Relaxed surfaces of KMgAl3N4 (P-1)

Miller indices refer to the conventional cell with roughly a = 6.0 Å, b = 7.7 Å, c = 10.3 Å, alpha = 83.0°, beta = 76.6°, gamma = 79.4°. A slab's termination, or an adsorbate's site, needn't be the most stable one. Unless it was free, the lattice is the bulk crystal's, which may come from another functional.

A (100) slab (24 Al, 8 K, 8 Mg and 32 N atoms), relaxed in r2SCAN:
72
Lattice="7.5666 0 0 1.2153 9.985 0 0 0 27.0267" pbc="T T F"
K 6.628 7.271 7.637
K 2.425 2.419 7.664
N 1.556 7.197 8.819
N 5.152 2.159 8.914
N 4.043 9.95 8.852
N 7.153 4.75 9.007
Al 4.536 0.463 9.098
Al 6.749 2.976 9.137
Mg 3.357 8.039 9.103
Al 1.239 5.508 9.299
N 0.513 1.993 9.92
N 6.855 9.253 9.89
N 4.723 6.833 10.065
N 2.456 4.5 10.235
Al 8.338 8.103 10.215
Al 1.836 0.612 10.274
Mg 4.1 3.071 10.386
Al 6.178 5.608 10.367
Mg 6.731 0.723 10.868
Al 5.764 8.132 10.943
Al 1.478 3.121 11.087
Al 3.686 5.659 11.101
N 7.273 6.887 11.247
N 2.045 9.201 11.158
N 2.827 1.785 11.426
N 5.204 4.429 11.469
Mg 0.953 5.802 12.418
N 4.917 8.96 12.421
Al 4.004 0.861 12.537
N 5.808 1.485 12.53
Al 3.113 8.311 12.478
Al 6.28 3.332 12.556
N 0.551 3.771 12.571
N 2.925 6.429 12.632
K 7.607 8.695 13.419
K 1.021 1.18 13.478
K 3.35 3.791 13.548
K 5.546 6.262 13.608
N 2.662 8.527 14.395
N 3.82 1.2 14.455
Al 5.658 1.639 14.471
N 6.129 3.487 14.497
Al 7.934 4.11 14.489
Al 2.474 6.646 14.549
N 8.236 5.997 14.606
Mg 4.633 9.155 14.609
N 6.733 0.542 15.558
N 1.544 3.187 15.601
N 5.88 8.069 15.78
Al 2.893 1.85 15.939
N 3.542 5.755 15.868
Al 1.9 9.298 15.925
Al 7.389 6.825 16.084
Mg 5.206 4.248 16.159
Mg 0.271 1.901 16.641
Al 6.975 9.349 16.66
N 1.915 0.472 16.791
Al 2.535 4.359 16.752
Al 4.815 6.854 16.812
N 8.43 8.124 16.962
N 3.858 2.979 17.107
N 6.298 5.704 17.136
Al 4.347 9.448 17.727
Al 5.188 1.996 17.889
Al 7.402 4.509 17.929
Mg 2.229 6.918 17.924
N 4.785 0.221 18.019
N 6.786 2.812 18.112
N 1.543 5.006 18.174
N 4.03 7.759 18.207
K 1.946 2.552 19.363
K 6.525 7.686 19.39

A (100) slab (24 Al, 8 K, 8 Mg and 32 N atoms), relaxed in r2SCAN:
72
Lattice="7.5666 0 0 1.2153 9.985 0 0 0 27.0267" pbc="T T F"
K 0.317 0.149 7.614
K 6.405 7.101 7.683
N 1.522 7.237 8.77
N 3.986 9.891 8.855
N 5.269 2.077 8.96
N 7.153 4.779 9.032
Al 4.468 0.46 9.059
Al 6.795 3.006 9.166
Al 1.26 5.513 9.24
Mg 3.337 8.002 9.253
N 6.832 9.235 9.83
N 0.519 1.977 9.939
N 4.729 6.812 10.105
Mg 4.052 3.095 10.229
Al 8.305 8.091 10.219
Al 1.857 0.634 10.297
N 2.435 4.55 10.264
Al 6.191 5.599 10.411
Mg 6.654 0.765 10.821
Al 5.761 8.136 10.95
Al 1.488 3.132 11.08
Al 3.7 5.632 11.139
N 2.056 9.168 11.122
N 7.267 6.903 11.279
N 2.856 1.804 11.408
N 5.195 4.391 11.446
Mg 0.974 5.788 12.405
N 4.91 8.976 12.412
Al 4.014 0.878 12.541
N 5.825 1.465 12.549
Al 6.272 3.317 12.545
Al 3.113 8.307 12.478
N 0.547 3.764 12.567
N 2.941 6.422 12.654
K 7.597 8.705 13.415
K 1.011 1.188 13.465
K 3.36 3.783 13.562
K 5.555 6.251 13.612
N 2.645 8.535 14.372
N 3.824 1.207 14.46
Al 5.666 1.655 14.481
N 6.113 3.507 14.478
Al 7.923 4.094 14.486
Al 2.474 6.65 14.548
N 8.243 5.98 14.615
Mg 4.613 9.169 14.621
N 6.743 0.58 15.581
N 1.515 3.168 15.619
N 5.886 8.053 15.748
Al 2.883 1.84 15.947
N 3.53 5.788 15.905
Al 1.887 9.325 15.888
Al 7.392 6.82 16.077
Mg 5.284 4.207 16.206
Al 6.962 9.357 16.616
Al 2.514 4.337 16.73
N 1.937 0.422 16.762
Mg 0.319 1.876 16.797
Al 4.848 6.866 16.808
N 8.424 8.144 16.922
N 3.852 2.994 17.087
N 6.321 5.721 17.196
Mg 2.25 6.955 17.774
Al 4.326 9.443 17.787
Al 5.143 1.965 17.861
N 4.785 0.193 17.994
Al 7.47 4.511 17.968
N 6.668 2.894 18.066
N 1.6 5.066 18.172
N 4.064 7.719 18.256
K 6.748 7.855 19.343
K 4.054 4.822 19.412

A (01-1) slab (24 Al, 8 K, 8 Mg and 32 N atoms), relaxed in r2SCAN:
72
Lattice="5.8928 0 0 2.1584 12.7623 0 0 0 26.9919" pbc="T T F"
K 2.534 11.091 7.615
K 4.265 4.842 7.66
N 1.788 5.66 8.752
N 7.066 8.843 8.844
N 5.997 12.269 8.753
N 2.685 2.615 9.074
Al 1.437 3.934 9.094
Al 6.624 7.118 9.112
Mg 5.721 10.297 9.131
Al 2.609 0.766 9.168
N 1.008 0.173 9.878
N 5.743 3.575 9.883
N 5.088 6.685 10.07
N 4.087 9.811 10.187
Al 7.169 12.545 10.154
Mg 3.037 6.065 10.326
Al 2.239 9.257 10.282
Al 4.01 2.926 10.359
Mg 0.6 1.928 10.883
Al 5.465 5.083 11.011
Al 3.55 11.435 10.955
Al 4.513 8.197 11.056
N 7.573 10.923 11.09
N 4.339 1.252 11.208
N 2.611 7.765 11.402
N 3.669 4.426 11.465
Mg 6.03 10.44 12.313
N 6.696 5.366 12.424
Al 2.963 0.892 12.468
Al 7.09 7.249 12.529
N 4.525 11.86 12.501
N 1.655 2.258 12.593
Al 2.2 4.075 12.581
N 5.595 8.427 12.562
K 5.795 0.031 13.433
K 3.043 9.611 13.441
K 5.062 3.139 13.559
K 4.08 6.321 13.551
N 3.31 0.912 14.399
N 1.528 7.506 14.43
Al 4.923 11.857 14.411
Al 2.002 2.278 14.524
N 2.598 4.072 14.491
Al 5.926 8.684 14.463
N 6.32 10.566 14.567
Mg 1.093 5.493 14.679
N 3.454 11.507 15.527
N 4.512 8.167 15.59
N 0.626 1.918 15.783
N 5.442 5.01 15.902
Al 2.61 7.735 15.936
Al 3.574 4.498 16.037
Al 7.551 10.85 15.981
Mg 4.365 1.242 16.109
Al 0.954 0.244 16.633
Al 4.884 6.676 16.71
Mg 4.086 9.867 16.665
Al 5.847 3.388 16.838
N 3.036 6.121 16.805
N 2.035 9.248 16.922
N 3.956 2.997 17.114
N 7.273 12.357 17.109
Al 2.356 2.404 17.824
N 2.279 0.555 17.918
Mg 1.402 5.636 17.861
Al 6.391 8.814 17.88
Al 5.686 11.998 17.898
N 5.95 7.089 18.148
N 1.126 3.664 18.239
N 5.335 10.272 18.239
K 2.858 11.09 19.332
K 4.589 4.842 19.377

A (01-1) slab (24 Al, 8 K, 8 Mg and 32 N atoms), relaxed in r2SCAN:
72
Lattice="5.8928 0 0 2.1584 12.7623 0 0 0 26.991" pbc="T T F"
K 5.26 1.576 7.57
K 3.421 7.724 7.624
N 1.807 5.712 8.794
N 7.043 8.79 8.828
N 6.003 12.346 8.769
N 2.694 2.598 9.023
Mg 5.759 10.347 9.017
Al 1.482 3.972 9.06
Al 2.578 0.767 9.246
Al 6.583 7.087 9.186
N 0.979 0.216 9.926
N 5.778 3.552 9.859
N 5.054 6.694 10.11
N 4.106 9.797 10.13
Al 2.225 9.283 10.247
Al 7.174 12.519 10.175
Al 4.009 2.954 10.322
Mg 3.052 6.03 10.358
Mg 0.564 1.946 10.943
Al 3.56 11.422 10.917
Al 5.477 5.065 10.988
Al 4.494 8.215 11.076
N 7.582 10.911 11.094
N 4.318 1.266 11.194
N 2.596 7.784 11.385
N 3.682 4.404 11.474
Mg 6.03 10.432 12.304
N 6.706 5.366 12.408
Al 2.957 0.897 12.46
Al 7.088 7.253 12.521
N 4.53 11.854 12.479
N 1.648 2.263 12.615
Al 2.204 4.073 12.592
N 5.586 8.431 12.574
K 5.8 0.014 13.415
K 3.028 9.621 13.446
K 4.095 6.312 13.545
K 5.057 3.156 13.576
N 3.317 0.907 14.376
N 1.537 7.502 14.417
Al 4.92 11.859 14.399
Al 2.007 2.273 14.531
N 2.594 4.079 14.512
Al 5.928 8.679 14.47
N 6.31 10.567 14.583
Mg 1.093 5.501 14.687
N 3.441 11.528 15.517
N 4.527 8.149 15.606
N 0.646 1.904 15.797
N 5.434 5.021 15.897
Al 2.629 7.718 15.915
Mg 4.4 1.224 16.048
Al 7.539 10.867 16.003
Al 3.564 4.51 16.074
Mg 4.071 9.903 16.633
Al 0.956 0.216 16.669
Al 4.898 6.649 16.744
Al 5.842 3.413 16.816
N 3.017 6.135 16.861
N 2.069 9.238 16.881
N 3.985 2.954 17.065
N 7.238 12.38 17.132
Al 2.386 2.404 17.745
Al 6.433 8.846 17.805
Al 5.641 11.961 17.931
N 2.27 0.572 17.968
Mg 1.364 5.586 17.974
N 1.12 3.586 18.222
N 5.973 7.142 18.163
N 5.316 10.22 18.197
K 5.598 1.594 19.421
K 3.703 8.209 19.367

A (01-1) slab (36 Al, 12 K, 12 Mg and 48 N atoms), relaxed in r2SCAN with the first 50 atoms held:
108
Lattice="5.8928 0 0 2.1584 12.7623 0 0 0 32.6737" pbc="T T F"
Al 7.085 7.253 12.519
N 4.53 11.863 12.496
N 1.672 2.262 12.594
Al 2.215 4.061 12.571
N 5.599 8.433 12.562
K 5.798 0.046 13.462
K 5.059 3.124 13.53
K 4.089 6.308 13.53
K 3.034 9.624 13.462
N 3.293 0.908 14.398
N 1.524 7.499 14.43
Al 4.908 11.871 14.421
Al 1.993 2.271 14.529
N 2.593 4.069 14.496
Al 5.931 8.679 14.472
Mg 1.107 5.489 14.649
N 6.283 10.559 14.615
N 3.436 11.531 15.532
N 4.513 8.148 15.574
N 0.59 1.899 15.738
N 5.454 5.008 15.852
Al 2.624 7.743 15.92
Al 3.586 4.478 16.025
Al 7.536 10.866 16.023
Mg 4.343 1.216 16.093
Al 4.94 6.658 16.649
Mg 4.183 9.921 16.581
Al 0.99 0.27 16.65
Al 5.902 3.394 16.754
N 3.072 6.128 16.822
N 2.044 9.238 16.936
N 4.013 2.989 17.099
N 7.248 12.367 17.142
Mg 1.526 5.647 18.025
N 2.243 0.578 18.058
Al 6.533 8.866 18.144
Al 2.595 2.457 18.201
N 1.109 3.637 18.244
N 5.933 7.067 18.178
N 5.233 10.229 18.276
Al 5.777 12.028 18.253
K 4.437 4.828 19.144
K 3.467 8.012 19.143
K 5.492 1.512 19.211
K 2.728 11.09 19.212
N 2.928 2.703 20.111
Al 6.311 7.075 20.103
N 6.854 8.874 20.079
Al 1.442 3.883 20.154
N 6.155 12.035 20.177
K 2.534 11.084 7.613
K 4.271 4.848 7.657
N 1.792 5.662 8.753
N 7.067 8.846 8.846
N 6.002 12.269 8.754
N 2.694 2.612 9.066
Al 1.446 3.932 9.09
Al 6.627 7.12 9.111
Mg 5.721 10.299 9.132
Al 2.609 0.763 9.161
N 1.01 0.172 9.874
N 5.751 3.571 9.877
N 5.091 6.688 10.071
N 4.086 9.813 10.183
Al 7.172 12.546 10.157
Mg 3.04 6.066 10.33
Al 2.239 9.26 10.285
Al 4.02 2.922 10.351
Mg 0.61 1.926 10.885
Al 5.477 5.081 11.001
Al 3.55 11.436 10.957
Al 4.514 8.203 11.057
N 7.574 10.925 11.097
N 4.349 1.254 11.213
N 2.613 7.769 11.404
N 3.68 4.422 11.457
Mg 6.028 10.445 12.323
N 6.711 5.365 12.412
Al 2.968 0.891 12.468
Al 5.558 10.245 20.206
N 1.816 5.772 20.262
Mg 2.498 0.691 20.351
N 4.847 6.714 21.217
N 5.913 3.367 21.269
N 4.177 9.882 21.461
N 0.952 0.212 21.576
Al 4.013 2.933 21.617
Al 3.049 6.055 21.673
Al 7.135 12.462 21.717
Mg 2.023 9.21 21.789
Mg 5.486 5.07 22.344
Al 4.506 8.214 22.323
Al 0.395 1.876 22.389
N 4.441 1.323 22.491
Al 3.513 11.353 22.517
N 3.435 4.449 22.603
N 2.775 7.565 22.797
N 7.516 10.964 22.799
Mg 2.805 0.838 23.542
Al 5.918 10.373 23.513
Al 1.899 4.016 23.563
Al 7.08 7.204 23.584
N 5.832 8.524 23.607
N 1.459 2.29 23.828
N 6.735 5.475 23.921
N 4.683 11.63 23.92
K 4.255 6.288 25.016
K 0.099 0.052 25.061

A (100) slab (36 Al, 12 K, 12 Mg and 48 N atoms), relaxed in r2SCAN with the first 50 atoms held:
108
Lattice="7.5666 0 0 1.2153 9.985 0 0 0 32.6824" pbc="T T F"
N 5.757 1.511 12.527
N 0.563 3.788 12.549
Al 3.973 0.848 12.551
Al 6.3 3.335 12.558
N 2.94 6.426 12.632
K 7.595 8.688 13.436
K 1.012 1.202 13.473
K 3.359 3.769 13.554
K 5.558 6.269 13.591
N 2.646 8.531 14.394
N 3.808 1.183 14.478
Al 5.638 1.637 14.469
N 6.18 3.461 14.499
Al 7.964 4.123 14.476
Al 2.482 6.649 14.54
N 8.256 5.994 14.613
Mg 4.594 9.156 14.659
N 6.711 0.542 15.537
N 1.566 3.195 15.6
N 3.576 5.762 15.829
N 5.866 8.036 15.753
Al 1.87 9.33 15.902
Al 2.906 1.827 15.988
Mg 5.259 4.235 16.118
Al 7.374 6.82 16.064
Mg 7.772 1.98 16.565
Al 6.872 9.379 16.618
Al 2.558 4.388 16.694
Al 4.809 6.87 16.78
N 1.887 0.452 16.853
N 8.38 8.163 16.929
N 3.897 3.019 17.083
N 6.32 5.673 17.145
Mg 2.085 7.043 18.024
N 4.774 0.22 18.07
Al 4.198 9.55 18.143
Al 5.066 2.091 18.206
N 6.85 2.754 18.183
Al 7.393 4.577 18.213
N 1.656 5.031 18.205
N 4.033 7.669 18.288
K 2.104 2.445 19.128
K 8.688 9.931 19.091
K 4.452 5.012 19.21
K 6.651 7.511 19.247
N 4.9 2.426 20.133
Al 6.73 2.88 20.125
Al 1.49 5.366 20.132
N 3.739 9.774 20.05
N 7.273 4.703 20.155
K 6.629 7.274 7.638
K 2.439 2.44 7.677
N 1.557 7.202 8.824
N 5.148 2.16 8.92
N 4.037 9.95 8.859
N 7.16 4.751 9.009
Al 4.53 0.463 9.101
Al 6.747 2.977 9.138
Mg 3.36 8.036 9.102
Al 1.247 5.51 9.296
N 0.504 1.992 9.923
N 6.852 9.255 9.891
N 4.729 6.831 10.061
N 2.468 4.498 10.226
Al 8.336 8.109 10.218
Al 1.825 0.61 10.278
Mg 4.113 3.058 10.412
Al 6.186 5.611 10.368
Mg 6.712 0.732 10.878
Al 5.761 8.134 10.945
Al 1.482 3.124 11.073
Al 3.697 5.656 11.1
N 2.034 9.206 11.17
N 7.274 6.893 11.252
N 2.812 1.782 11.433
N 5.216 4.434 11.476
Mg 0.97 5.811 12.403
N 4.908 8.955 12.424
Al 3.109 8.313 12.482
Al 3.57 7.886 20.201
Mg 4.494 0.404 20.279
N 1.771 7.244 20.259
N 0.247 1.781 21.207
N 2.652 4.432 21.249
N 6.972 9.306 21.431
N 4.645 6.993 21.512
Al 1.767 0.559 21.582
Al 3.982 3.09 21.609
Al 8.485 8.065 21.737
Mg 6.319 5.483 21.804
Al 6.845 0.603 22.314
Mg 1.351 3.156 22.27
Al 3.639 5.604 22.404
N 2.996 1.716 22.456
Al 5.91 8.09 22.464
N 1.951 9.368 22.622
N 4.959 4.222 22.76
N 7.394 6.944 22.791
Al 4.217 0.704 23.386
Al 6.284 3.237 23.544
Al 0.934 5.751 23.581
Mg 3.319 8.163 23.58
N 5.87 1.463 23.673
N 7.882 4.054 23.762
N 2.642 6.249 23.824
N 5.122 8.998 23.858
K 3.024 3.774 25.005
K 7.616 8.925 25.045

A (100) slab (36 Al, 12 K, 12 Mg and 48 N atoms), relaxed in r2SCAN with the first 50 atoms held:
108
Lattice="7.5666 0 0 1.2153 9.985 0 0 0 32.6824" pbc="T T F"
N 5.757 1.511 12.527
N 0.563 3.788 12.549
Al 3.973 0.848 12.551
Al 6.3 3.335 12.558
N 2.94 6.426 12.632
K 7.595 8.688 13.436
K 1.012 1.202 13.473
K 3.359 3.769 13.554
K 5.558 6.269 13.591
N 2.646 8.531 14.394
N 3.808 1.183 14.478
Al 5.638 1.637 14.469
N 6.18 3.461 14.499
Al 7.964 4.123 14.476
Al 2.482 6.649 14.54
N 8.256 5.994 14.613
Mg 4.594 9.156 14.659
N 6.711 0.542 15.537
N 1.566 3.195 15.6
N 3.576 5.762 15.829
N 5.866 8.036 15.753
Al 1.87 9.33 15.902
Al 2.906 1.827 15.988
Mg 5.259 4.235 16.118
Al 7.374 6.82 16.064
Mg 7.772 1.98 16.565
Al 6.872 9.379 16.618
Al 2.558 4.388 16.694
Al 4.809 6.87 16.78
N 1.887 0.452 16.853
N 8.38 8.163 16.929
N 3.897 3.019 17.083
N 6.32 5.673 17.145
Mg 2.085 7.043 18.024
N 4.774 0.22 18.07
Al 4.198 9.55 18.143
Al 5.066 2.091 18.206
N 6.85 2.754 18.183
Al 7.393 4.577 18.213
N 1.656 5.031 18.205
N 4.033 7.669 18.288
K 2.104 2.445 19.128
K 8.688 9.931 19.091
K 4.452 5.012 19.21
K 6.651 7.511 19.247
N 4.9 2.426 20.133
Al 6.73 2.88 20.125
Al 1.49 5.366 20.132
N 3.739 9.774 20.05
N 7.273 4.703 20.155
K 0.302 0.155 7.616
K 6.41 7.099 7.677
N 1.52 7.244 8.772
N 3.971 9.896 8.857
N 5.262 2.081 8.967
N 7.158 4.782 9.03
Al 4.454 0.466 9.057
Al 6.788 3.011 9.163
Al 1.267 5.514 9.232
Mg 3.338 8.001 9.243
N 6.823 9.242 9.826
N 0.506 1.98 9.939
N 4.733 6.813 10.089
N 2.447 4.546 10.25
Al 8.3 8.101 10.219
Al 1.837 0.635 10.299
Mg 4.066 3.082 10.268
Al 6.196 5.606 10.407
Mg 6.623 0.782 10.824
Al 5.756 8.138 10.944
Al 1.489 3.136 11.064
Al 3.706 5.634 11.126
N 2.042 9.177 11.135
N 7.263 6.913 11.276
N 2.834 1.797 11.417
N 5.207 4.407 11.46
Mg 0.982 5.804 12.386
N 4.901 8.961 12.415
Al 3.104 8.309 12.481
Al 3.575 7.89 20.201
Mg 4.482 0.41 20.296
N 1.778 7.238 20.268
N 0.257 1.807 21.222
N 2.63 4.417 21.266
N 6.982 9.287 21.406
N 4.637 7.022 21.548
Al 1.758 0.58 21.556
Al 3.975 3.078 21.618
Al 8.489 8.061 21.739
Mg 6.407 5.432 21.859
Al 6.834 0.608 22.275
N 3.017 1.668 22.433
Mg 1.398 3.132 22.415
Al 3.627 5.579 22.383
Al 5.945 8.099 22.463
N 1.946 9.386 22.593
N 4.958 4.234 22.743
N 7.422 6.958 22.857
Al 4.196 0.7 23.45
Mg 3.341 8.198 23.44
Al 6.243 3.203 23.52
Al 1.01 5.749 23.625
N 5.873 1.432 23.653
N 7.768 4.133 23.716
N 2.708 6.303 23.825
N 5.159 8.955 23.91
K 7.836 9.1 25.005
K 5.162 6.059 25.066

A (01-1) slab (36 Al, 12 K, 12 Mg and 48 N atoms), relaxed in r2SCAN with the first 50 atoms held:
108
Lattice="5.8928 0 0 2.1584 12.7623 0 0 0 32.6728" pbc="T T F"
Al 7.085 7.253 12.519
N 4.53 11.863 12.496
N 1.672 2.262 12.594
Al 2.215 4.061 12.57
N 5.599 8.433 12.562
K 5.798 0.046 13.461
K 5.059 3.124 13.53
K 4.089 6.308 13.529
K 3.034 9.624 13.462
N 3.293 0.908 14.397
N 1.524 7.499 14.429
Al 4.908 11.871 14.421
Al 1.993 2.271 14.529
N 2.593 4.069 14.495
Al 5.931 8.679 14.472
Mg 1.107 5.489 14.648
N 6.283 10.559 14.615
N 3.436 11.531 15.531
N 4.513 8.148 15.574
N 0.59 1.899 15.737
N 5.454 5.008 15.851
Al 2.624 7.743 15.919
Al 3.586 4.478 16.024
Al 7.536 10.866 16.023
Mg 4.343 1.216 16.092
Al 0.99 0.27 16.65
Al 4.94 6.658 16.648
Mg 4.183 9.921 16.58
Al 5.902 3.394 16.753
N 3.072 6.128 16.821
N 2.044 9.238 16.935
N 4.013 2.989 17.099
N 7.248 12.367 17.142
Mg 1.526 5.647 18.024
N 2.243 0.578 18.058
Al 6.533 8.866 18.144
Al 2.595 2.457 18.201
N 1.109 3.637 18.244
N 5.933 7.067 18.178
N 5.233 10.229 18.276
Al 5.777 12.028 18.252
K 4.437 4.828 19.143
K 3.467 8.012 19.143
K 5.492 1.512 19.211
K 2.728 11.09 19.211
N 2.928 2.703 20.111
Al 6.311 7.075 20.102
N 6.854 8.874 20.079
Al 1.442 3.883 20.154
N 6.155 12.035 20.177
K 5.268 1.564 7.568
K 3.418 7.732 7.626
N 1.811 5.714 8.794
N 7.045 8.795 8.836
N 6.012 12.344 8.774
N 2.702 2.591 9.02
Mg 5.755 10.348 9.019
Al 1.492 3.97 9.057
Al 2.58 0.758 9.238
Al 6.585 7.09 9.184
N 0.984 0.209 9.921
N 5.787 3.548 9.852
N 5.055 6.696 10.105
N 4.104 9.803 10.135
Al 7.179 12.518 10.184
Al 4.018 2.946 10.317
Al 2.225 9.288 10.259
Mg 3.055 6.033 10.357
Mg 0.579 1.94 10.932
Al 3.561 11.426 10.932
Al 5.484 5.065 10.975
Al 4.499 8.22 11.072
N 7.586 10.915 11.112
N 4.334 1.266 11.205
N 2.602 7.785 11.393
N 3.692 4.404 11.461
Mg 6.03 10.442 12.32
N 6.717 5.363 12.397
Al 2.965 0.894 12.466
Al 5.561 10.242 20.206
N 1.809 5.773 20.276
Mg 2.496 0.695 20.352
N 4.834 6.733 21.212
N 5.924 3.351 21.28
N 4.192 9.87 21.468
N 0.94 0.221 21.561
Al 4.027 2.917 21.601
Al 3.042 6.071 21.698
Mg 2.055 9.197 21.741
Al 7.123 12.473 21.741
Mg 5.472 5.103 22.315
Al 0.408 1.849 22.414
Al 4.508 8.19 22.356
N 4.422 1.333 22.538
Al 3.506 11.381 22.489
N 3.472 4.44 22.568
N 2.739 7.588 22.821
N 7.542 10.928 22.752
Al 5.946 10.378 23.435
Al 1.941 4.046 23.489
Al 7.034 7.167 23.616
Mg 2.771 0.789 23.654
N 5.825 8.545 23.653
N 1.482 2.341 23.837
N 6.716 5.422 23.879
N 4.672 11.555 23.899
K 5.108 3.404 25.047
K 3.258 9.573 25.105
